Relaxed point defects in Cs4GeO4 (C2/c)

Each is one defect in a periodic cell, named by the atoms that it adds and removes. Nearby atoms may have rearranged, and its site needn't be the most stable one. Unless it was free, the lattice is the bulk crystal's, which may come from another functional.

O in place of one Ge atom (Cs24Ge5O25, charge +2), loosely relaxed in r2SCAN:
54
Lattice="-0.8171 -6.486 -9.4271 0.8171 -6.486 9.4271 -10.7823 -6.486 -0.0181" pbc="T T T"
O -7.906 -10.175 -8.306
Cs -3.463 -8.216 -8.192
O -9.891 -12.318 -7.884
Ge -8.664 -11.276 -7.09
O -7.388 -12.247 -6.276
Cs -10.352 -14.711 -5.968
Cs -6.901 -8.333 -6.026
O -9.475 -10.171 -5.915
Cs -1.167 -5.048 -5.208
Cs -4.746 -11.51 -5.133
Cs -3.302 -7.96 -4.306
O -5.711 -9.34 -3.567
O -9.322 -15.82 -3.542
Cs -8.297 -11.169 -3.448
Cs -1.128 -11.177 -3.328
O -0.616 -7.257 -3.164
O -7.765 -7.235 -3.15
Ge -10.128 -14.718 -2.363
Ge -6.497 -8.241 -2.368
O -5.226 -7.238 -1.585
O -8.923 -13.679 -1.536
Cs -1.082 -4.699 -1.392
Cs -4.697 -11.171 -1.283
O -0.134 -9.352 -1.161
O -7.281 -9.342 -1.169
Cs -6.15 -14.465 -0.501
Cs -2.57 -8.002 -0.46
Cs -9.691 -7.956 -0.436
Cs -8.245 -11.519 0.403
Cs -1.047 -11.529 0.492
Cs -4.686 -5.028 0.454
Cs -9.634 -14.867 1.22
O -3.517 -10.168 1.181
Cs -6.092 -8.333 1.292
O -0.084 -3.642 1.334
O -5.592 -12.254 1.536
O -1.645 -5.386 1.758
Ge -4.326 -11.276 2.355
O -0.673 -4.521 2.356
O -10.385 -11.779 2.971
O -3.101 -12.315 3.155
O -1.313 -3.67 3.353
Cs -2.546 -8.396 3.474
O -5.092 -10.176 3.568
Cs -7.486 -11.505 4.244
Cs -9.606 -14.486 5.153
Cs -6.028 -7.985 5.19
O -1.257 -9.349 5.874
Cs -3.921 -11.185 6.03
O -3.256 -7.2 6.228
Ge -2.05 -8.235 7.059
O -0.785 -7.255 7.88
Cs -7.446 -11.185 8.088
O -2.852 -9.341 8.238

O in place of one Ge atom (Cs24Ge5O25, charge +1, atomic moments summing to 0.8 μB), loosely relaxed in r2SCAN:
54
Lattice="-0.8171 -6.486 -9.4271 0.8171 -6.486 9.4271 -10.7823 -6.486 -0.0181" pbc="T T T"
O -7.863 -10.093 -8.251
Cs -3.176 -8.396 -8.146
O -9.952 -12.132 -7.955
Ge -8.692 -11.199 -7.091
O -7.502 -12.272 -6.278
Cs -10.36 -14.604 -6.101
Cs -6.81 -8.254 -6.042
O -9.475 -10.102 -5.893
Cs -1.174 -4.983 -5.16
Cs -4.816 -11.588 -5.097
Cs -3.214 -8.005 -4.325
O -9.441 -15.818 -3.638
O -5.638 -9.309 -3.613
Cs -8.315 -11.122 -3.443
Cs -1.166 -11.186 -3.327
O -7.667 -7.181 -3.174
O -0.594 -7.143 -3.134
Ge -10.144 -14.698 -2.409
Ge -6.407 -8.215 -2.403
O -8.826 -13.771 -1.615
O -5.135 -7.238 -1.596
Cs -4.626 -11.137 -1.271
O -7.171 -9.341 -1.218
O -0.137 -9.314 -1.186
Cs -1.058 -4.636 -1.242
O -3.592 -2.885 -1.086
Cs -9.538 -7.698 -0.734
Cs -6.02 -14.413 -0.449
Cs -2.536 -7.977 -0.395
Cs -8.229 -11.496 0.334
Cs -1.088 -11.534 0.499
Cs -4.71 -5.04 0.482
O -10.357 -9.581 0.866
Cs -9.653 -14.857 1.206
O -3.52 -10.151 1.237
Cs -6.104 -8.379 1.294
O -5.619 -12.196 1.549
O -2.033 -5.659 1.829
Ge -4.327 -11.277 2.393
O -0.888 -5.013 2.474
O -3.113 -12.347 3.171
O -0.119 -6.01 3.224
O -1.377 -3.995 3.39
Cs -2.536 -8.369 3.519
O -5.102 -10.196 3.616
Cs -7.538 -11.489 4.218
Cs -9.676 -14.458 5.077
Cs -6.097 -7.989 5.209
O -1.247 -9.341 5.943
Cs -3.877 -11.201 6.049
O -3.387 -7.32 6.328
Ge -2.067 -8.243 7.12
O -0.862 -7.151 7.872
Cs -7.384 -10.925 8.083

Cs in place of one O atom (Cs25Ge6O23, charge +3), relaxed in r2SCAN:
54
Lattice="-0.8171 -6.486 -9.4271 0.8171 -6.486 9.4271 -10.7823 -6.486 -0.0181" pbc="T T T"
O -7.937 -10.165 -8.446
Cs -3.239 -8.367 -7.989
O -9.821 -12.332 -7.713
Ge -8.54 -11.214 -7.117
O -7.201 -12.135 -6.371
Cs -6.779 -8.306 -6.049
O -9.277 -10.07 -5.921
Cs -0.618 -5.303 -5.445
Cs -4.689 -11.377 -5.109
Cs -3.256 -7.79 -4.261
O -9.209 -15.85 -3.46
Cs -8.177 -11.216 -3.457
O -5.654 -9.317 -3.535
Cs -1.134 -11.027 -3.416
O -0.39 -7.138 -3.285
O -7.744 -7.249 -3.233
Ge -10.026 -14.647 -2.377
Ge -6.533 -8.28 -2.375
O -8.788 -13.649 -1.547
O -5.348 -7.256 -1.493
Cs -4.772 -11.027 -1.194
O -7.34 -9.379 -1.219
Cs -0.787 -4.837 -1.2
O -0.173 -9.123 -1.146
Cs -8.985 -17.62 -1.003
Cs -2.649 -7.942 -0.619
Cs -6.198 -14.509 -0.474
Cs -9.65 -8.001 -0.293
Cs -8.119 -11.534 0.358
Cs -4.612 -5.002 0.534
Cs -1.277 -11.379 0.621
O -10.461 -10.231 1.247
Cs -9.601 -14.729 1.284
O -3.649 -9.975 1.293
Cs -6.165 -8.266 1.303
O -1.923 -5.564 1.403
O -5.499 -12.261 1.557
Ge -4.284 -11.256 2.4
Ge -0.655 -4.741 2.381
O -2.88 -12.226 2.99
Cs -2.175 -7.778 2.978
O -10.474 -12.452 3.256
Cs -9.511 -8.508 3.443
O -1.411 -3.582 3.531
O -4.998 -10.406 3.823
Cs -7.678 -11.564 4.012
Cs -5.999 -7.978 5.07
Cs -9.5 -14.508 5.235
Cs -2.613 -10.395 5.205
O -2.94 -7.255 5.956
Cs -5.377 -11.449 6.667
Ge -2.082 -7.829 7.334
O -0.674 -7.045 7.928
O -2.629 -9.296 8.063

Ge in place of one O atom (Cs24Ge7O23, charge +2), relaxed in r2SCAN:
54
Lattice="-0.8171 -6.486 -9.4271 0.8171 -6.486 9.4271 -10.7823 -6.486 -0.0181" pbc="T T T"
O -7.855 -10.171 -8.243
O -9.617 -12.549 -8.024
Cs -3.4 -8.306 -7.965
Ge -8.647 -11.332 -7.121
O -7.389 -12.204 -6.173
O -9.711 -10.319 -6.069
Cs -6.911 -8.342 -6.066
Cs -4.745 -11.471 -5.069
Cs -1.199 -5.193 -4.961
Cs -3.339 -8.09 -4.22
O -5.875 -9.296 -3.57
O -9.079 -15.642 -3.523
Cs -8.368 -11.158 -3.516
O -7.828 -7.115 -3.263
O -0.626 -7.455 -3.139
Ge -6.645 -8.155 -2.41
Ge -9.991 -14.66 -2.316
Ge -2.562 -12.809 -1.713
O -8.961 -13.422 -1.531
O -5.363 -7.247 -1.544
O -7.513 -9.2 -1.218
Cs -0.874 -5.023 -1.231
O -10.61 -15.829 -1.095
Cs -5.152 -10.862 -1.14
Cs -2.517 -8.174 -0.56
Cs -9.846 -7.906 -0.571
Cs -6.25 -14.441 -0.423
Cs -8.313 -11.366 0.535
Cs -4.57 -5.149 0.539
Cs -0.637 -11.246 0.879
O -3.372 -10.352 1.061
O -0.05 -3.549 1.089
Cs -9.612 -14.606 1.289
Cs -6.274 -8.169 1.296
O -1.746 -5.943 1.504
O -5.492 -12.352 1.558
Ge -4.214 -11.339 2.308
Ge -0.678 -4.739 2.295
O -10.076 -12.03 3.092
O -3.014 -12.353 3.189
Cs -2.488 -8.392 3.238
Cs -9.579 -8.259 3.334
O -4.948 -10.126 3.429
O -1.57 -3.706 3.474
Cs -7.376 -11.465 4.183
Cs -9.602 -14.468 4.948
Cs -5.886 -7.983 5.143
O -1.362 -9.398 5.786
Cs 0.11 -4.318 5.774
Cs -4.057 -11.412 5.937
O -3.082 -6.974 6.672
Ge -2.012 -8.649 7.211
Cs -7.289 -11.204 8.115
O -3.132 -9.592 8.145

Ge in place of one O atom (Cs24Ge7O23, charge -2), relaxed in r2SCAN:
54
Lattice="-0.8171 -6.486 -9.4271 0.8171 -6.486 9.4271 -10.7823 -6.486 -0.0181" pbc="T T T"
Cs -3.663 -8.309 -8.103
O -9.724 -12.503 -7.707
Ge -8.628 -11.233 -7.102
O -7.193 -11.939 -6.288
Cs -6.917 -8.391 -6.059
O -9.503 -10.146 -5.965
Cs -4.507 -11.622 -5.082
Cs -1.044 -5.091 -5.012
Cs -3.327 -7.809 -4.359
O -5.575 -9.356 -3.639
Cs -8.208 -11.016 -3.482
Cs -1.036 -10.616 -3.48
O -9.17 -15.685 -3.431
O -7.543 -7.208 -3.3
O -0.584 -7.29 -3.141
Ge -6.34 -8.23 -2.454
Ge -9.985 -14.536 -2.299
O -8.829 -13.328 -1.67
O -5.086 -7.241 -1.643
Cs -4.689 -11.327 -1.354
O -7.134 -9.31 -1.263
Cs -1.087 -4.577 -1.252
O -3.757 -3.136 -1.216
O -10.624 -15.564 -0.978
Cs -6.201 -14.594 -0.707
Cs -2.46 -7.986 -0.497
Cs -9.493 -8.064 -0.231
Cs -8.041 -11.439 0.413
Cs -4.639 -5.057 0.491
Cs -0.919 -11.16 0.906
O -7.232 -16.652 1
O -3.696 -10.15 1.061
O -10.539 -10.286 1.161
Cs -6.028 -8.256 1.179
Cs -9.549 -14.561 1.403
O -5.472 -12.512 1.511
O -1.885 -5.845 1.584
Ge -4.389 -11.297 2.265
Ge -0.671 -4.778 2.365
O -3.056 -12.077 3.177
O -10.265 -12.217 3.293
O -5.354 -10.219 3.341
Cs -2.583 -8.507 3.421
Cs -9.679 -8.371 3.387
O -1.49 -3.565 3.42
Cs -7.604 -11.574 4.346
Cs -6.179 -7.871 4.867
Cs -9.786 -14.463 5.185
O -1.468 -9.582 5.774
Cs -4.149 -11.103 5.969
O -3.775 -7.863 6.116
Ge -2.25 -8.421 6.986
Ge -0.81 -6.768 7.938
Cs -7.714 -11.272 8.112

Ge in place of one O atom (Cs24Ge7O23, charge +1, atomic moments summing to 0.5 μB), relaxed in r2SCAN:
54
Lattice="-0.8171 -6.486 -9.4271 0.8171 -6.486 9.4271 -10.7823 -6.486 -0.0181" pbc="T T T"
O -7.881 -10.144 -8.251
Cs -3.44 -8.327 -8.049
O -9.755 -12.429 -7.94
Ge -8.662 -11.28 -7.093
O -7.397 -12.202 -6.203
O -9.604 -10.213 -5.981
Cs -6.915 -8.331 -6.033
Cs -1.135 -5.217 -5.111
Cs -4.691 -11.496 -5.009
Cs -3.311 -8.05 -4.276
O -9.032 -15.644 -3.49
Cs -8.337 -11.142 -3.488
O -5.823 -9.302 -3.549
O -0.549 -7.397 -3.195
O -7.789 -7.138 -3.231
Ge -6.609 -8.183 -2.375
Ge -9.96 -14.633 -2.322
Ge -2.418 -12.98 -1.876
O -8.905 -13.426 -1.526
O -5.332 -7.278 -1.502
Cs -0.871 -4.97 -1.29
O -3.949 -3.215 -1.262
O -7.483 -9.228 -1.194
O -10.642 -15.765 -1.102
Cs -5.025 -10.951 -1.143
Cs -2.525 -8.092 -0.544
Cs -9.836 -7.887 -0.543
Cs -6.156 -14.428 -0.419
Cs -8.295 -11.398 0.509
Cs -4.607 -5.161 0.597
Cs -0.853 -11.257 0.734
O -0.019 -3.537 1.081
O -3.494 -10.159 1.161
Cs -9.615 -14.642 1.308
Cs -6.194 -8.269 1.309
O -1.758 -5.914 1.458
O -5.593 -12.219 1.609
Ge -0.684 -4.726 2.264
Ge -4.276 -11.257 2.359
O -3.053 -12.324 3.13
O -10.105 -12.047 3.071
Cs -2.47 -8.365 3.346
Cs -9.477 -8.269 3.301
O -1.593 -3.691 3.428
O -4.99 -10.109 3.557
Cs -7.412 -11.486 4.219
Cs -9.684 -14.432 5.031
Cs -5.861 -7.954 5.186
Cs 0.073 -4.22 5.725
O -1.43 -9.66 5.779
Cs -4.078 -11.449 5.977
O -3.087 -7.206 6.51
Ge -2.075 -8.749 7.135
Cs -7.354 -11.172 8.136

Ge in place of one O atom (Cs24Ge7O23, charge -1, atomic moments summing to 0.4 μB), relaxed in r2SCAN:
54
Lattice="-0.8171 -6.486 -9.4271 0.8171 -6.486 9.4271 -10.7823 -6.486 -0.0181" pbc="T T T"
Cs -3.508 -8.247 -8.125
O -9.755 -12.487 -7.709
Ge -8.654 -11.219 -7.097
O -7.228 -11.936 -6.278
Cs -6.881 -8.408 -6.078
O -9.537 -10.124 -5.967
Cs -4.551 -11.626 -5.082
Cs -1.045 -5.115 -4.999
Cs -3.335 -7.826 -4.339
O -5.601 -9.348 -3.626
Cs -8.221 -11.027 -3.487
Cs -1.034 -10.632 -3.496
O -9.179 -15.71 -3.421
O -7.601 -7.224 -3.294
O -0.601 -7.333 -3.133
Ge -6.377 -8.222 -2.449
Ge -9.998 -14.567 -2.285
O -8.858 -13.351 -1.643
O -5.134 -7.214 -1.643
Cs -4.736 -11.266 -1.353
O -7.153 -9.307 -1.245
Cs -1.054 -4.632 -1.249
O -3.722 -3.093 -1.181
O -10.646 -15.605 -0.972
Cs -6.21 -14.578 -0.686
Cs -2.486 -7.98 -0.509
Cs -9.463 -8.075 -0.213
Cs -8.054 -11.44 0.424
Cs -4.651 -5.036 0.502
Cs -0.866 -11.127 0.913
O -7.246 -16.637 1.011
O -3.654 -10.166 1.046
O -10.567 -10.262 1.173
Cs -6.002 -8.26 1.186
Cs -9.564 -14.539 1.396
O -5.432 -12.523 1.477
O -1.894 -5.837 1.58
Ge -4.352 -11.315 2.247
Ge -0.696 -4.766 2.375
O -3.015 -12.108 3.146
O -10.299 -12.197 3.324
O -5.309 -10.242 3.334
Cs -2.562 -8.5 3.388
Cs -9.67 -8.364 3.41
O -1.534 -3.555 3.422
Cs -7.588 -11.572 4.321
Cs -6.18 -7.892 4.876
Cs -9.735 -14.457 5.181
O -1.438 -9.567 5.776
Cs -4.141 -11.129 5.95
O -3.745 -7.852 6.094
Ge -2.266 -8.457 6.962
Ge -0.828 -6.752 7.877
Cs -7.672 -11.269 8.12

Ge in place of one Cs atom (Cs23Ge7O24, charge +3), loosely relaxed in r2SCAN:
54
Lattice="-0.8171 -6.486 -9.4271 0.8171 -6.486 9.4271 -10.7823 -6.486 -0.0181" pbc="T T T"
Cs -3.377 -8.374 -8.02
O -9.89 -12.532 -7.78
Ge -9.007 -11.098 -7.411
O -7.763 -11.052 -6.227
Cs -6.653 -8.198 -6.007
Cs -10.541 -14.913 -5.89
O -2.32 -10.001 -5.728
Cs -4.698 -11.42 -5.203
Cs -1.2 -4.926 -5.157
Cs -3.223 -7.877 -4.047
O -5.54 -9.35 -3.514
Cs -8.329 -10.891 -3.374
O -7.874 -7.672 -3.381
O -8.945 -15.656 -3.253
O -0.456 -7.378 -2.54
Ge -6.501 -8.328 -2.404
Ge -9.943 -14.888 -2.071
O -5.519 -7.053 -1.61
Cs -4.563 -11.1 -1.293
O -7.207 -9.45 -1.183
Cs -1.156 -4.62 -1.173
O -3.574 -2.886 -1.146
O -10.415 -16.243 -0.829
O -8.942 -14.214 -0.575
Cs -9.844 -8.096 -0.566
Cs -5.853 -14.285 -0.54
Cs -2.368 -7.925 -0.178
Ge -9.174 -15.719 0.367
Cs -4.703 -4.97 0.393
O -7.633 -16.648 0.48
Cs -8.382 -11.56 0.601
Cs -1.212 -11.698 0.653
O -3.511 -10.073 1.184
Cs -6.121 -8.385 1.176
O -0.007 -3.546 1.254
O -5.52 -12.196 1.65
O -2.057 -5.613 1.717
O -9.537 -16.139 2.069
Ge -4.268 -11.156 2.404
Ge -0.762 -4.63 2.478
O -2.994 -12.118 3.244
O -10.239 -12.007 3.297
Cs -2.401 -8.245 3.446
O -5.062 -10.023 3.564
Cs -7.443 -11.47 4.072
Cs -9.641 -14.421 4.655
Cs -5.917 -7.85 5.006
O -1.141 -9.263 5.917
Cs -3.823 -10.998 5.98
Cs -0.353 -4.81 6.086
O -3.367 -7.336 6.271
Ge -2.027 -8.215 7.093
Cs -7.201 -11.779 7.574
O -0.921 -7.096 7.929

Ge in place of one Cs atom (Cs23Ge7O24, charge +1), relaxed in r2SCAN:
54
Lattice="-0.8171 -6.486 -9.4271 0.8171 -6.486 9.4271 -10.7823 -6.486 -0.0181" pbc="T T T"
O -9.682 -12.566 -8.073
Cs -3.455 -8.217 -8.02
Ge -8.86 -11.2 -7.303
O -7.197 -11.568 -6.799
Cs -6.952 -8.429 -6.1
Cs -10.519 -14.858 -5.987
O -9.709 -10.437 -5.958
O -2.361 -9.963 -5.79
Cs -4.679 -11.494 -5.205
Cs -1.205 -5.048 -4.88
Cs -3.349 -7.914 -4.093
O -5.716 -9.367 -3.594
Cs -8.281 -11.039 -3.496
O -9.072 -15.806 -3.433
O -7.912 -7.483 -3.349
O -0.445 -7.395 -2.787
Ge -6.586 -8.292 -2.441
Ge -9.932 -14.898 -2.206
O -5.466 -7.118 -1.665
Cs -4.605 -11.116 -1.289
O -7.31 -9.404 -1.22
Cs -1.156 -4.628 -1.167
O -8.828 -14.108 -0.968
O -10.466 -16.065 -0.877
Cs -9.902 -8.031 -0.714
Cs -5.952 -14.346 -0.48
Cs -2.312 -7.976 -0.262
Cs -4.598 -5.041 0.378
Ge -9.451 -15.188 0.547
Cs -8.387 -11.581 0.638
O -7.959 -16.314 0.816
Cs -0.987 -11.588 0.76
O -3.489 -10.098 1.149
Cs -6.223 -8.251 1.16
O -0.056 -3.493 1.176
O -5.47 -12.264 1.616
O -1.982 -5.66 1.705
Ge -4.26 -11.174 2.369
Ge -0.752 -4.577 2.44
O -2.982 -12.089 3.249
O -10.176 -11.85 3.275
Cs -2.401 -8.318 3.418
O -5.073 -10.039 3.515
Cs -7.411 -11.556 4.223
Cs -9.677 -14.426 4.58
Cs -5.982 -7.885 4.972
Cs -3.861 -10.985 5.978
O -1.141 -9.164 5.984
Cs -0.281 -4.726 6.07
O -3.457 -7.357 6.261
Ge -2.092 -8.15 7.129
Cs -7.19 -11.562 7.916
O -1.087 -6.95 7.992
O -2.78 -9.341 8.304

Ge in place of one Cs atom (Cs23Ge7O24, charge +2, atomic moments summing to 0.7 μB), loosely relaxed in r2SCAN:
54
Lattice="-0.8171 -6.486 -9.4271 0.8171 -6.486 9.4271 -10.7823 -6.486 -0.0181" pbc="T T T"
O -9.581 -12.605 -8.109
Cs -3.368 -8.306 -8.038
Ge -9.003 -11.076 -7.5
O -7.792 -11.126 -6.247
Cs -6.692 -8.27 -6.032
Cs -10.547 -14.922 -5.932
O -2.368 -10.018 -5.749
Cs -4.742 -11.486 -5.174
Cs -1.169 -4.947 -5.073
Cs -3.233 -7.899 -4.063
O -5.58 -9.356 -3.519
O -9.186 -15.904 -3.356
Cs -8.308 -10.944 -3.369
O -7.867 -7.6 -3.372
O -0.469 -7.431 -2.663
Ge -6.516 -8.304 -2.403
Ge -9.929 -14.91 -2.119
O -5.487 -7.064 -1.612
Cs -4.543 -11.073 -1.266
O -7.224 -9.428 -1.183
Cs -1.164 -4.679 -1.177
O -3.552 -2.906 -1.142
O -8.704 -14.115 -1.013
O -10.393 -16.001 -0.667
Cs -9.876 -8.132 -0.655
Cs -5.813 -14.252 -0.474
Cs -2.357 -7.948 -0.206
Cs -4.746 -4.951 0.428
O -7.627 -16.386 0.576
Ge -9.165 -15.332 0.556
Cs -8.388 -11.623 0.628
Cs -1.078 -11.62 0.676
O -3.492 -10.078 1.209
Cs -6.187 -8.339 1.204
O -0.043 -3.571 1.231
O -5.482 -12.215 1.681
O -2.095 -5.638 1.707
O -9.628 -16.402 2.142
Ge -4.252 -11.152 2.433
Ge -0.803 -4.646 2.462
O -2.967 -12.09 3.288
O -10.278 -12.02 3.284
Cs -2.395 -8.284 3.454
O -5.066 -10.026 3.591
Cs -7.438 -11.528 4.161
Cs -9.622 -14.464 4.554
Cs -6.012 -7.945 5.159
Cs -3.841 -11.028 6.016
O -1.086 -9.235 5.952
Cs -0.309 -4.786 6.074
O -3.38 -7.376 6.258
Ge -2.028 -8.212 7.106
Cs -7.26 -11.693 7.776
O -0.988 -7.048 7.969
